Relaxed structures: Fd-3m YIr2(110) on Fm-3m Al(110)

3 cells of YIr2(110) on 11 of Al(110), with [1-1-2] along [3-3-2]; the film is strained by +1.4% and +1.4% in the plane and −1.1% along its normal. The learned potential PET-MAD placed the film on the substrate, for up to three pairs of terminations. DFT then relaxed up to 6 Å on each side of the interface, with the rest of the substrate held and the rest of the film rigid, and the same atoms of each slab alone.

The interface (99 Al, 60 Ir and 30 Y atoms), relaxed in r2SCAN+rVV10:
189
Lattice="-8.4381 -3.9777 0 5.6254 -11.9332 0 0 0 38.4" pbc="T T F"
Al -2.813 -11.933 7.078
Al 0 -11.933 7.078
Al 2.812 -11.933 7.078
Al -5.626 -7.955 7.078
Al -2.813 -7.955 7.078
Al 0 -7.955 7.078
Al 2.812 -7.955 7.078
Al -5.626 -3.977 7.078
Al -2.813 -3.977 7.078
Al 0 -3.977 7.078
Al 0 0.001 7.078
Al -1.407 -13.923 8.397
Al -4.22 -9.946 8.397
Al -1.407 -9.946 8.397
Al 1.406 -9.946 8.397
Al 4.218 -9.946 8.397
Al -7.033 -5.968 8.397
Al -4.22 -5.968 8.397
Al -1.407 -5.968 8.397
Al 1.406 -5.968 8.397
Al -4.22 -1.99 8.397
Al -1.407 -1.99 8.397
Al -2.812 -11.935 9.87
Al 0.001 -11.935 9.87
Al 2.814 -11.935 9.87
Al -5.624 -7.957 9.87
Al -2.812 -7.957 9.87
Al 0.001 -7.957 9.87
Al 2.814 -7.957 9.87
Al -5.624 -3.979 9.87
Al -2.812 -3.979 9.87
Al 0.001 -3.979 9.87
Al 0.001 -0.001 9.87
Al -1.405 -13.924 11.24
Al -4.218 -9.946 11.24
Al -1.405 -9.946 11.24
Al 1.407 -9.946 11.24
Al 4.22 -9.946 11.24
Al -7.031 -5.968 11.24
Al -4.218 -5.968 11.24
Al -1.405 -5.968 11.24
Al 1.407 -5.968 11.24
Al -4.218 -1.991 11.24
Al -1.405 -1.991 11.24
Al -2.813 -11.933 12.68
Al 0 -11.933 12.68
Al 2.813 -11.933 12.68
Al -5.625 -7.955 12.68
Al -2.813 -7.955 12.68
Al 0 -7.956 12.68
Al 2.813 -7.955 12.68
Al -5.625 -3.978 12.68
Al -2.813 -3.978 12.68
Al 0 -3.978 12.68
Al 0 0 12.68
Al -1.439 -13.967 14.037
Al 1.401 -9.924 14.038
Al -4.158 -2.002 14.033
Al -1.431 -9.978 14.057
Al -4.223 -9.945 14.117
Al 4.195 -9.944 14.097
Al -4.191 -5.973 14.119
Al -1.37 -5.965 14.093
Al -7.03 -5.937 14.137
Al 1.375 -5.929 14.081
Al -1.397 -1.997 14.11
Al -0.052 -12.03 15.346
Al 2.778 -11.81 15.492
Al -2.716 -7.988 15.537
Al 0.013 -8.041 15.481
Al 2.734 -7.838 15.495
Al -5.457 -3.972 15.508
Al -2.946 -12.021 15.582
Al 5.587 -11.851 15.643
Al -5.61 -7.933 15.56
Al -0.001 -3.887 15.611
Al -2.747 -4.098 15.662
Al -1.273 -13.981 16.751
Al 1.47 -13.824 16.791
Al -1.515 -10.216 16.799
Al 1.085 -10.181 16.841
Al -1.571 -1.809 16.829
Al -1.302 -6.125 16.89
Al 1.387 -5.934 16.879
Al -6.684 -5.805 16.888
Al 3.728 -9.667 17.049
Al -4.12 -9.567 17.225
Al -4.051 -6.692 17.53
Al -3.091 -15.207 18.4
Al -2.549 -12.24 18.383
Al -4.319 -4.167 18.368
Al -1.109 -4.036 18.393
Al -1.71 -8.224 18.502
Ir 0.039 -1.84 18.597
Al 0.139 -13.525 19.012
Al 2.123 -11.555 18.955
Ir -0.426 -10.763 18.959
Al 1.236 -8.718 19.046
Al -6.532 -7.623 18.976
Ir 0.084 -6.237 19.025
Ir -2.869 -2.22 19.009
Al 2.724 -6.377 19.098
Ir 3.902 -9.455 19.488
Ir -4.042 -8.219 19.46
Al -6.781 -4.604 19.807
Y -2.631 -5.684 20.662
Ir -4.86 -3.535 20.732
Y -3.318 -10.719 20.98
Ir 1.175 -12.822 21.101
Y 4.176 -12.157 21.061
Ir 1.664 -10.257 21.075
Ir -6.065 -8.922 21.121
Ir 2.127 -7.617 21.089
Ir -5.453 -6.324 21.091
Y -1.932 -13.699 21.151
Y -0.853 -8.494 21.218
Y -0.137 -3.296 21.164
Ir 3.707 -9.253 22.345
Ir -3.836 -8.024 22.274
Ir -6.983 -4.569 22.322
Ir -2.881 -2.627 22.288
Ir -0.441 -11.247 22.355
Ir 0.426 -6.055 22.377
Ir -1.782 -6.911 23.55
Y -4.229 -5.102 23.526
Ir -3.089 -14.917 23.627
Y 0.014 -14.071 23.625
Ir -2.619 -12.229 23.601
Y -5.198 -10.426 23.645
Ir -2.188 -9.622 23.62
Ir -1.28 -4.346 23.59
Ir -0.709 -1.659 23.601
Y 2.324 -11.754 23.666
Y 0.961 -8.791 23.704
Y -6.575 -7.433 23.665
Ir -0.507 -11.263 24.918
Ir 3.716 -9.27 24.916
Ir -3.785 -7.944 24.916
Ir 0.431 -5.959 24.918
Ir -7.069 -4.633 24.918
Ir -2.847 -2.64 24.916
Y -1.917 -13.743 26.233
Ir 1.141 -12.913 26.232
Y 4.191 -12.088 26.232
Y -3.309 -10.762 26.232
Ir 1.603 -10.265 26.23
Ir -5.897 -8.939 26.23
Y -0.979 -8.439 26.233
Ir 2.078 -7.61 26.232
Ir -5.422 -6.284 26.232
Y -2.372 -5.458 26.232
Ir -4.96 -3.635 26.23
Y -0.042 -3.136 26.233
Ir -0.518 -11.259 27.584
Ir 3.729 -9.277 27.584
Ir -3.772 -7.952 27.584
Ir 0.42 -5.955 27.584
Ir -7.081 -4.629 27.584
Ir -2.834 -2.648 27.584
Y -0.01 -14.081 28.77
Y 2.286 -11.752 28.77
Y -5.215 -10.427 28.77
Y 0.928 -8.777 28.77
Y -6.573 -7.451 28.77
Y -4.277 -5.123 28.77
Ir -3.079 -14.905 28.858
Ir -2.612 -12.252 28.859
Ir -2.142 -9.601 28.858
Ir -1.675 -6.949 28.859
Ir -1.204 -4.297 28.858
Ir -0.737 -1.645 28.859
Ir -0.583 -11.248 30.288
Ir 3.802 -9.288 30.288
Ir -3.698 -7.962 30.288
Ir 0.354 -5.944 30.288
Ir -7.146 -4.619 30.288
Ir -2.761 -2.658 30.288
Ir 1.143 -12.92 31.205
Ir 1.606 -10.265 31.202
Ir -5.895 -8.939 31.202
Ir 2.08 -7.616 31.205
Ir -5.42 -6.29 31.205
Ir -4.957 -3.636 31.202
Y -1.762 -13.768 31.377
Y 4.042 -12.058 31.374
Y -3.459 -10.732 31.374
Y -0.825 -8.464 31.377
Y -2.521 -5.428 31.374
Y 0.113 -3.16 31.377

The strained slab of Fd-3m YIr2(110) alone (60 Ir and 30 Y atoms), relaxed in r2SCAN+rVV10:
90
Lattice="-8.4381 -3.9777 0 5.6254 -11.9332 0 0 0 25.6" pbc="T T F"
Ir -0.589 -11.255 7.021
Ir 3.798 -9.282 7.021
Ir -3.703 -7.956 7.021
Ir 0.348 -5.952 7.021
Ir -7.152 -4.626 7.021
Ir -2.765 -2.652 7.021
Y -1.83 -13.761 7.954
Y 4.097 -12.079 7.954
Y -3.404 -10.753 7.954
Y -0.893 -8.457 7.954
Y -2.466 -5.449 7.954
Y 0.045 -3.154 7.954
Ir 1.135 -12.92 8.24
Ir 1.603 -10.267 8.224
Ir -5.898 -8.941 8.224
Ir 2.072 -7.616 8.24
Ir -5.428 -6.29 8.24
Ir -4.96 -3.637 8.224
Ir -0.536 -11.251 9.532
Ir 3.742 -9.285 9.533
Ir -3.759 -7.959 9.533
Ir 0.401 -5.947 9.532
Ir -7.099 -4.622 9.532
Ir -2.822 -2.655 9.533
Ir -3.082 -14.906 10.804
Y -0.042 -14.077 10.761
Ir -2.616 -12.256 10.812
Y 2.31 -11.759 10.76
Y -5.191 -10.433 10.76
Ir -2.144 -9.603 10.804
Y 0.896 -8.773 10.761
Y -6.605 -7.447 10.761
Ir -1.678 -6.952 10.812
Y -4.253 -5.129 10.76
Ir -1.207 -4.299 10.804
Ir -0.741 -1.648 10.812
Ir -0.51 -11.263 12.135
Ir 3.713 -9.27 12.134
Ir -3.788 -7.944 12.134
Ir 0.428 -5.959 12.135
Ir -7.073 -4.633 12.135
Ir -2.85 -2.64 12.134
Ir 1.138 -12.914 13.45
Y 4.188 -12.088 13.449
Y -3.312 -10.762 13.449
Ir 1.6 -10.265 13.448
Ir -5.901 -8.939 13.448
Ir 2.075 -7.61 13.45
Ir -5.425 -6.284 13.45
Y -2.375 -5.458 13.449
Ir -4.963 -3.635 13.448
Y -1.92 -13.743 13.451
Y -0.982 -8.44 13.451
Y -0.045 -3.136 13.451
Ir -0.521 -11.259 14.801
Ir 3.726 -9.278 14.802
Ir -3.775 -7.952 14.802
Ir 0.417 -5.955 14.801
Ir -7.084 -4.629 14.801
Ir -2.837 -2.648 14.802
Y -0.013 -14.081 15.987
Y 2.283 -11.753 15.988
Y -5.218 -10.427 15.988
Y 0.924 -8.778 15.987
Y -6.576 -7.452 15.987
Y -4.28 -5.123 15.988
Ir -3.082 -14.905 16.075
Ir -2.616 -12.252 16.076
Ir -2.145 -9.601 16.075
Ir -1.678 -6.949 16.076
Ir -1.207 -4.298 16.075
Ir -0.74 -1.645 16.076
Ir -0.586 -11.248 17.506
Ir 3.799 -9.288 17.506
Ir -3.701 -7.962 17.506
Ir 0.351 -5.945 17.506
Ir -7.149 -4.619 17.506
Ir -2.764 -2.659 17.506
Ir 1.14 -12.92 18.422
Ir 1.603 -10.265 18.42
Ir -5.898 -8.939 18.42
Ir 2.077 -7.616 18.422
Ir -5.423 -6.29 18.422
Ir -4.96 -3.636 18.42
Y -1.765 -13.768 18.594
Y 4.039 -12.058 18.592
Y -3.462 -10.732 18.592
Y -0.828 -8.464 18.594
Y -2.524 -5.428 18.592
Y 0.11 -3.161 18.594

The interface (99 Al, 60 Ir and 30 Y atoms), relaxed in r2SCAN+rVV10:
189
Lattice="-8.4381 -3.9777 0 5.6254 -11.9332 0 0 0 38.4" pbc="T T F"
Al -2.813 -11.933 6.608
Al 0 -11.933 6.608
Al 2.812 -11.933 6.608
Al -5.626 -7.955 6.608
Al -2.813 -7.955 6.608
Al 0 -7.955 6.608
Al 2.812 -7.955 6.608
Al -5.626 -3.977 6.608
Al -2.813 -3.977 6.608
Al 0 -3.977 6.608
Al 0 0.001 6.608
Al -1.407 -13.923 7.927
Al -4.22 -9.946 7.927
Al -1.407 -9.946 7.927
Al 1.406 -9.946 7.927
Al 4.218 -9.946 7.927
Al -7.033 -5.968 7.927
Al -4.22 -5.968 7.927
Al -1.407 -5.968 7.927
Al 1.406 -5.968 7.927
Al -4.22 -1.99 7.927
Al -1.407 -1.99 7.927
Al -2.812 -11.935 9.4
Al 0.001 -11.935 9.4
Al 2.814 -11.935 9.4
Al -5.624 -7.957 9.4
Al -2.812 -7.957 9.4
Al 0.001 -7.957 9.4
Al 2.814 -7.957 9.4
Al -5.624 -3.979 9.4
Al -2.812 -3.979 9.4
Al 0.001 -3.979 9.4
Al 0.001 -0.001 9.4
Al -1.405 -13.924 10.769
Al -4.218 -9.946 10.769
Al -1.405 -9.946 10.769
Al 1.407 -9.946 10.769
Al 4.22 -9.946 10.769
Al -7.031 -5.968 10.769
Al -4.218 -5.968 10.769
Al -1.405 -5.968 10.769
Al 1.407 -5.968 10.769
Al -4.218 -1.991 10.769
Al -1.405 -1.991 10.769
Al -2.813 -11.933 12.21
Al 0 -11.933 12.21
Al 2.813 -11.933 12.21
Al -5.625 -7.955 12.21
Al -2.813 -7.955 12.21
Al 0 -7.956 12.21
Al 2.813 -7.955 12.21
Al -5.625 -3.978 12.21
Al -2.813 -3.978 12.21
Al 0 -3.978 12.21
Al 0 0 12.21
Al -7.036 -6.011 13.543
Al 1.421 -5.962 13.544
Al -4.185 -10.006 13.635
Al 4.207 -9.92 13.584
Al -1.349 -5.968 13.63
Al -1.531 -1.937 13.571
Al -1.421 -13.957 13.749
Al -1.36 -9.907 13.679
Al 1.357 -9.839 13.659
Al -4.156 -6.109 13.656
Al 1.339 -13.853 13.797
Al -5.588 -4.156 14.89
Al -2.822 -4.026 14.95
Al 2.661 -11.71 15.03
Al -2.74 -11.931 15.086
Al -5.53 -8.181 15.098
Al -0.029 -11.646 15.246
Al -2.622 -8.053 15.178
Al -0.167 -3.533 15.247
Al -0.116 -0.33 15.219
Al 2.563 -7.919 15.255
Al 0.239 -6.075 15.909
Al 0.168 -8.863 16.029
Al 4.263 -9.923 16.239
Al -6.595 -6.193 16.221
Al -0.158 -14.011 16.339
Al -4.285 -10.101 16.372
Al -3.9 -5.931 16.4
Al -2.335 -1.87 16.38
Al -1.847 -10.074 17.384
Al -1.349 -4.358 17.497
Al -2.255 -12.664 17.615
Al -1.572 -7.251 17.555
Ir -0.157 -1.96 17.579
Al -2.57 -15.423 17.687
Al 0.766 -11.976 18.007
Al 2.379 -9.457 17.963
Al -4.73 -8.002 18.046
Al 1.789 -6.731 17.967
Al -3.899 -2.912 18.231
Al -5.789 -4.945 18.278
Ir -0.033 -8.954 18.598
Ir -0.718 -14.251 18.722
Al 3.49 -12.389 18.865
Al -4.067 -10.997 18.936
Al 1.101 -3.604 18.937
Al -3.174 -5.621 19.032
Ir -5.761 -9.335 19.946
Ir 1.781 -10.71 20.002
Ir 2.276 -8.041 20.088
Y -3.657 -13.78 20.217
Ir 1.416 -13.332 20.236
Ir -5.21 -6.685 20.182
Y -0.241 -6.236 20.237
Y -1.184 -11.476 20.277
Y -2.62 -8.499 20.3
Ir -4.767 -4.02 20.34
Y -7.773 -4.792 20.426
Y -1.692 -3.176 20.354
Ir 0.211 -9.031 21.433
Ir -0.746 -14.202 21.511
Ir 3.488 -12.265 21.494
Ir -4.065 -10.96 21.487
Ir -3.074 -5.7 21.544
Ir 1.095 -3.708 21.463
Ir -2.43 -12.624 22.802
Y 0.708 -11.8 22.827
Ir -1.908 -9.98 22.82
Y 2.978 -9.485 22.795
Y -4.514 -8.174 22.82
Ir -1.399 -7.355 22.81
Y 1.641 -6.515 22.81
Ir -0.959 -4.7 22.841
Ir -2.841 -15.251 22.856
Y -5.845 -5.184 22.885
Y -3.574 -2.84 22.868
Ir -0.507 -2.033 22.852
Ir -0.696 -14.262 24.084
Ir 3.501 -12.307 24.14
Ir -4.002 -10.959 24.142
Ir 0.262 -9.007 24.056
Ir 1.17 -3.684 24.077
Ir -3.043 -5.698 24.161
Y -3.533 -13.791 25.428
Ir 1.379 -13.294 25.427
Y -1.203 -11.469 25.43
Ir 1.854 -10.639 25.429
Ir -5.646 -9.313 25.429
Y -2.595 -8.488 25.428
Ir 2.317 -7.991 25.427
Ir -5.184 -6.665 25.427
Y -0.266 -6.165 25.43
Y -7.766 -4.839 25.43
Ir -4.708 -4.01 25.429
Y -1.658 -3.184 25.428
Ir -0.738 -14.286 26.715
Ir 0.199 -8.982 26.715
Ir 1.137 -3.678 26.715
Ir 3.497 -12.307 26.783
Ir -4.003 -10.981 26.783
Ir -3.066 -5.677 26.783
Y 0.683 -11.805 28.029
Y 3.042 -9.487 28.026
Y -4.459 -8.161 28.026
Y 1.621 -6.502 28.029
Y -5.88 -5.176 28.029
Y -3.521 -2.857 28.026
Ir -2.832 -15.299 28.081
Ir -2.353 -12.614 28.08
Ir -1.895 -9.996 28.081
Ir -1.416 -7.31 28.08
Ir -0.957 -4.692 28.081
Ir -0.478 -2.006 28.08
Ir -0.741 -14.296 29.298
Ir 0.197 -8.992 29.298
Ir 1.135 -3.689 29.298
Ir 3.569 -12.316 29.53
Ir -3.932 -10.99 29.53
Ir -2.994 -5.686 29.53
Ir 1.394 -13.304 30.489
Ir 1.868 -10.64 30.49
Ir -5.632 -9.314 30.49
Ir 2.331 -8.001 30.489
Ir -5.169 -6.675 30.489
Ir -4.694 -4.011 30.49
Y -3.57 -13.784 30.704
Y -2.632 -8.481 30.704
Y -1.694 -3.177 30.704
Y -0.98 -11.511 30.851
Y -0.042 -6.208 30.851
Y -7.543 -4.882 30.851
Ir -0.822 -14.265 31.816
Ir 0.115 -8.962 31.816
Ir 1.053 -3.658 31.816

The strained slab of Fd-3m YIr2(110) alone (60 Ir and 30 Y atoms), relaxed in r2SCAN+rVV10:
90
Lattice="-8.4381 -3.9777 0 5.6254 -11.9332 0 0 0 25.92" pbc="T T F"
Ir -0.888 -14.254 6.591
Ir 0.05 -8.95 6.591
Ir 0.988 -3.647 6.591
Y -0.98 -11.512 7.554
Y -0.043 -6.209 7.553
Y -7.543 -4.883 7.553
Y -3.557 -13.794 7.743
Y -2.619 -8.491 7.743
Y -1.681 -3.187 7.743
Ir 1.359 -13.304 7.882
Ir 1.836 -10.634 7.877
Ir -5.665 -9.309 7.876
Ir 2.297 -8 7.882
Ir -5.204 -6.675 7.882
Ir -4.727 -4.005 7.877
Ir 3.489 -12.306 8.961
Ir -4.011 -10.98 8.962
Ir -3.074 -5.676 8.962
Ir -0.716 -14.309 9.124
Ir 0.222 -9.006 9.124
Ir 1.16 -3.702 9.124
Ir -2.838 -15.309 10.303
Ir -2.365 -12.623 10.316
Ir -1.901 -10.005 10.303
Ir -1.428 -7.319 10.316
Ir -0.963 -4.702 10.303
Ir -0.49 -2.015 10.316
Y 0.671 -11.812 10.362
Y 3.014 -9.491 10.358
Y -4.486 -8.165 10.357
Y 1.608 -6.508 10.362
Y -5.892 -5.182 10.362
Y -3.548 -2.861 10.358
Ir 3.474 -12.304 11.622
Ir -4.026 -10.978 11.622
Ir -3.089 -5.675 11.622
Ir -0.74 -14.292 11.661
Ir 0.198 -8.988 11.661
Ir 1.135 -3.685 11.661
Y -3.542 -13.799 12.964
Ir 1.37 -13.302 12.962
Y -1.213 -11.477 12.965
Ir 1.845 -10.647 12.964
Ir -5.656 -9.321 12.964
Y -2.605 -8.496 12.964
Ir 2.307 -7.999 12.962
Ir -5.193 -6.673 12.962
Y -0.275 -6.173 12.965
Y -7.776 -4.847 12.965
Ir -4.718 -4.018 12.964
Y -1.667 -3.192 12.964
Ir -0.748 -14.293 14.25
Ir 0.19 -8.99 14.25
Ir 1.127 -3.686 14.25
Ir 3.488 -12.315 14.319
Ir -4.013 -10.989 14.319
Ir -3.075 -5.685 14.319
Ir -2.842 -15.307 15.617
Ir -2.363 -12.622 15.616
Y 0.673 -11.813 15.564
Ir -1.904 -10.004 15.617
Y 3.032 -9.495 15.562
Y -4.469 -8.169 15.562
Ir -1.425 -7.318 15.616
Y 1.611 -6.509 15.564
Y -5.89 -5.184 15.564
Ir -0.967 -4.7 15.617
Y -3.531 -2.865 15.562
Ir -0.488 -2.014 15.616
Ir -0.75 -14.304 16.833
Ir 0.187 -9 16.833
Ir 1.125 -3.696 16.833
Ir 3.559 -12.324 17.065
Ir -3.942 -10.998 17.065
Ir -3.004 -5.694 17.065
Ir 1.384 -13.312 18.024
Ir 1.859 -10.648 18.026
Ir -5.642 -9.322 18.026
Ir 2.322 -8.009 18.024
Ir -5.179 -6.683 18.024
Ir -4.704 -4.018 18.026
Y -3.579 -13.792 18.239
Y -2.642 -8.489 18.239
Y -1.704 -3.185 18.239
Y -0.99 -11.519 18.387
Y -0.052 -6.215 18.387
Y -7.553 -4.889 18.387
Ir -0.832 -14.273 19.351
Ir 0.106 -8.97 19.351
Ir 1.043 -3.666 19.351

The interface (99 Al, 60 Ir and 30 Y atoms), relaxed in r2SCAN+rVV10:
189
Lattice="-8.4381 -3.9777 0 5.6254 -11.9332 0 0 0 38.4" pbc="T T F"
Al -2.813 -11.933 6.733
Al 0 -11.933 6.733
Al 2.812 -11.933 6.733
Al -5.626 -7.955 6.733
Al -2.813 -7.955 6.733
Al 0 -7.955 6.733
Al 2.812 -7.955 6.733
Al -5.626 -3.977 6.733
Al -2.813 -3.977 6.733
Al 0 -3.977 6.733
Al 0 0.001 6.733
Al -1.407 -13.923 8.053
Al -4.22 -9.946 8.053
Al -1.407 -9.946 8.053
Al 1.406 -9.946 8.053
Al 4.218 -9.946 8.053
Al -7.033 -5.968 8.053
Al -4.22 -5.968 8.053
Al -1.407 -5.968 8.053
Al 1.406 -5.968 8.053
Al -4.22 -1.99 8.053
Al -1.407 -1.99 8.053
Al -2.812 -11.935 9.525
Al 0.001 -11.935 9.525
Al 2.814 -11.935 9.525
Al -5.624 -7.957 9.525
Al -2.812 -7.957 9.525
Al 0.001 -7.957 9.525
Al 2.814 -7.957 9.525
Al -5.624 -3.979 9.525
Al -2.812 -3.979 9.525
Al 0.001 -3.979 9.525
Al 0.001 -0.001 9.525
Al -1.405 -13.924 10.895
Al -4.218 -9.946 10.895
Al -1.405 -9.946 10.895
Al 1.407 -9.946 10.895
Al 4.22 -9.946 10.895
Al -7.031 -5.968 10.895
Al -4.218 -5.968 10.895
Al -1.405 -5.968 10.895
Al 1.407 -5.968 10.895
Al -4.218 -1.991 10.895
Al -1.405 -1.991 10.895
Al -2.813 -11.933 12.335
Al 0 -11.933 12.335
Al 2.813 -11.933 12.335
Al -5.625 -7.955 12.335
Al -2.813 -7.955 12.335
Al 0 -7.956 12.335
Al 2.813 -7.955 12.335
Al -5.625 -3.978 12.335
Al -2.813 -3.978 12.335
Al 0 -3.978 12.335
Al 0 0 12.335
Al 1.389 -13.912 13.681
Al -4.243 -9.972 13.655
Al -1.376 -9.95 13.682
Al -1.287 -5.975 13.741
Al 1.427 -9.936 13.789
Al -7.086 -5.965 13.762
Al -4.269 -5.983 13.78
Al -1.424 -13.996 13.851
Al 4.215 -9.99 13.869
Al -1.397 -1.867 13.88
Al 1.521 -5.807 14.251
Al -2.848 -7.971 15.042
Al -2.771 -3.975 14.995
Al -2.838 -11.985 15.065
Al -0.013 -12.007 15.241
Al 0.099 -8.003 15.175
Al -5.681 -4.088 15.209
Al 2.74 -11.801 15.293
Al -0.082 -3.747 15.427
Al -8.382 -3.999 15.503
Al 2.759 -8.233 15.635
Al -5.889 -7.47 15.709
Al -1.347 -10.026 16.311
Al -4.628 -9.76 16.252
Al -4.24 -2.057 16.307
Al -1.214 -6.04 16.442
Al -3.935 -5.833 16.586
Al 4.154 -10.228 17.118
Al -1.755 -1.088 17.36
Al -3.375 -11.662 17.531
Al -2.381 -3.698 17.538
Al -2.855 -8.228 17.616
Al 1.614 -5.543 17.698
Al -0.881 -13.193 17.843
Al 0.999 -10.953 17.772
Al 0.807 -2.626 17.809
Al -0.026 -8.052 17.913
Al -5.55 -4.111 17.891
Al -2.536 -15.729 18.639
Al 2.612 -8.466 18.593
Al -5.019 -7.11 18.669
Al 1.685 -13.776 18.861
Al -1.54 -10.377 18.883
Al -0.708 -5.167 18.877
Ir -6.546 -5.447 19.845
Ir 1.408 -4.123 19.833
Ir -0.491 -14.709 19.936
Y -4.489 -9.906 19.948
Ir 0.607 -9.472 19.904
Ir 1.033 -6.798 19.88
Ir 0.101 -12.08 19.952
Y -2.961 -12.929 20.145
Y 3.076 -11.281 20.077
Y -1.119 -2.345 20.147
Y -3.567 -4.666 20.188
Y -2.001 -7.649 20.323
Ir 2.69 -8.451 21.24
Ir -2.573 -15.751 21.266
Ir -4.897 -7.123 21.274
Ir -0.651 -5.183 21.348
Ir 1.661 -13.794 21.35
Ir -1.558 -10.424 21.358
Ir -3.697 -11.425 22.635
Ir 4.26 -10.123 22.634
Y 2.146 -5.637 22.607
Y 0.785 -2.665 22.642
Y -1.094 -13.26 22.671
Ir 3.778 -12.765 22.654
Y 1.208 -10.941 22.656
Ir -3.282 -8.81 22.652
Y -0.083 -7.975 22.692
Ir -2.795 -6.123 22.686
Y -5.423 -4.309 22.664
Ir -2.293 -3.496 22.667
Ir -2.511 -15.759 23.895
Ir 1.665 -13.78 23.932
Ir -1.578 -10.431 23.935
Ir 2.611 -8.45 23.887
Ir -4.915 -7.143 23.907
Ir -0.634 -5.143 23.934
Ir -0.427 -14.758 25.255
Y -3.009 -12.933 25.257
Ir 0.049 -12.104 25.256
Y 3.1 -11.278 25.256
Y -4.401 -9.952 25.256
Ir 0.511 -9.455 25.255
Y -2.071 -7.63 25.257
Ir 0.986 -6.8 25.256
Ir -6.514 -5.474 25.256
Y -3.463 -4.648 25.256
Ir 1.449 -4.151 25.255
Y -1.134 -2.326 25.257
Ir -2.533 -15.752 26.568
Ir 1.683 -13.768 26.569
Ir -1.595 -10.449 26.568
Ir 2.62 -8.464 26.569
Ir -4.88 -7.138 26.569
Ir -0.658 -5.145 26.568
Y -1.125 -13.269 27.941
Ir 3.797 -12.769 27.933
Ir -3.703 -11.443 27.933
Y 1.214 -10.946 27.942
Ir 4.267 -10.115 27.931
Ir -3.233 -8.789 27.931
Y -0.188 -7.965 27.941
Ir -2.766 -6.14 27.933
Y 2.152 -5.642 27.942
Y -5.349 -4.316 27.942
Ir -2.295 -3.485 27.931
Y 0.75 -2.661 27.941
Ir -2.566 -15.754 29.197
Ir 1.713 -13.766 29.188
Ir -1.629 -10.45 29.197
Ir 2.65 -8.462 29.188
Ir -4.85 -7.136 29.188
Ir -0.691 -5.146 29.197
Ir -0.416 -14.763 30.493
Ir 0.044 -12.11 30.494
Ir 0.521 -9.459 30.493
Ir 0.981 -6.806 30.494
Ir -6.519 -5.48 30.494
Ir 1.459 -4.156 30.493
Y -2.911 -12.957 30.752
Y 2.997 -11.268 30.752
Y -4.504 -9.942 30.752
Y -1.974 -7.654 30.752
Y -3.566 -4.638 30.752
Y -1.036 -2.35 30.752
Ir -2.613 -15.736 31.701
Ir -1.675 -10.433 31.701
Ir 2.724 -8.487 31.696
Ir -4.777 -7.161 31.696
Ir -0.738 -5.129 31.701
Ir -3.839 -1.857 31.696

The strained slab of Fd-3m YIr2(110) alone (60 Ir and 30 Y atoms), relaxed in r2SCAN+rVV10:
90
Lattice="-8.4381 -3.9777 0 5.6254 -11.9332 0 0 0 25.6" pbc="T T F"
Ir -0.421 -14.76 7.121
Y -2.854 -12.96 7.057
Ir 0.049 -12.108 7.141
Y 2.951 -11.257 7.056
Y -4.55 -9.931 7.056
Ir 0.516 -9.456 7.121
Y -1.917 -7.657 7.057
Ir 0.987 -6.804 7.141
Ir -6.514 -5.478 7.141
Y -3.612 -4.627 7.057
Ir 1.454 -4.152 7.121
Y -0.979 -2.353 7.057
Ir -2.559 -15.749 8.158
Ir 1.718 -13.773 8.158
Ir -1.622 -10.446 8.158
Ir 2.656 -8.469 8.158
Ir -4.845 -7.143 8.158
Ir -0.684 -5.142 8.158
Ir 3.798 -12.771 9.516
Ir -3.703 -11.445 9.516
Ir 4.269 -10.119 9.524
Ir -3.232 -8.793 9.524
Ir -2.765 -6.141 9.516
Ir -2.294 -3.49 9.524
Y -1.091 -13.275 9.618
Y 1.188 -10.942 9.617
Y -0.154 -7.971 9.618
Y 2.126 -5.638 9.617
Y -5.375 -4.312 9.617
Y 0.784 -2.668 9.618
Ir -2.507 -15.76 10.785
Ir 1.664 -13.762 10.783
Ir -1.569 -10.456 10.785
Ir 2.601 -8.459 10.783
Ir -4.899 -7.133 10.783
Ir -0.632 -5.152 10.785
Ir -0.423 -14.761 12.15
Y -3.005 -12.936 12.153
Ir 0.053 -12.106 12.152
Y 3.104 -11.28 12.152
Y -4.397 -9.954 12.152
Ir 0.515 -9.457 12.15
Y -2.067 -7.632 12.153
Ir 0.99 -6.803 12.152
Ir -6.51 -5.477 12.152
Y -3.459 -4.651 12.152
Ir 1.453 -4.154 12.15
Y -1.13 -2.328 12.153
Ir -2.529 -15.755 13.464
Ir 1.687 -13.77 13.465
Ir -1.591 -10.451 13.464
Ir 2.624 -8.467 13.465
Ir -4.876 -7.141 13.465
Ir -0.654 -5.147 13.464
Y -1.121 -13.271 14.837
Ir 3.801 -12.772 14.829
Ir -3.699 -11.446 14.829
Y 1.218 -10.949 14.837
Ir 4.271 -10.117 14.827
Ir -3.229 -8.791 14.827
Y -0.184 -7.968 14.837
Ir -2.762 -6.142 14.829
Y 2.156 -5.645 14.837
Y -5.345 -4.319 14.837
Ir -2.292 -3.488 14.827
Y 0.754 -2.664 14.837
Ir -2.562 -15.756 16.093
Ir 1.717 -13.768 16.084
Ir -1.625 -10.453 16.093
Ir 2.654 -8.465 16.084
Ir -4.846 -7.139 16.084
Ir -0.687 -5.149 16.093
Ir -0.412 -14.766 17.389
Ir 0.048 -12.112 17.39
Ir 0.525 -9.462 17.389
Ir 0.985 -6.809 17.39
Ir -6.515 -5.483 17.39
Ir 1.463 -4.158 17.389
Y -2.907 -12.96 17.648
Y 3.001 -11.27 17.648
Y -4.5 -9.944 17.648
Y -1.97 -7.656 17.648
Y -3.562 -4.641 17.648
Y -1.032 -2.353 17.648
Ir -2.609 -15.739 18.597
Ir -1.671 -10.435 18.597
Ir 2.728 -8.49 18.592
Ir -4.773 -7.163 18.592
Ir -0.734 -5.132 18.597
Ir -3.835 -1.86 18.592
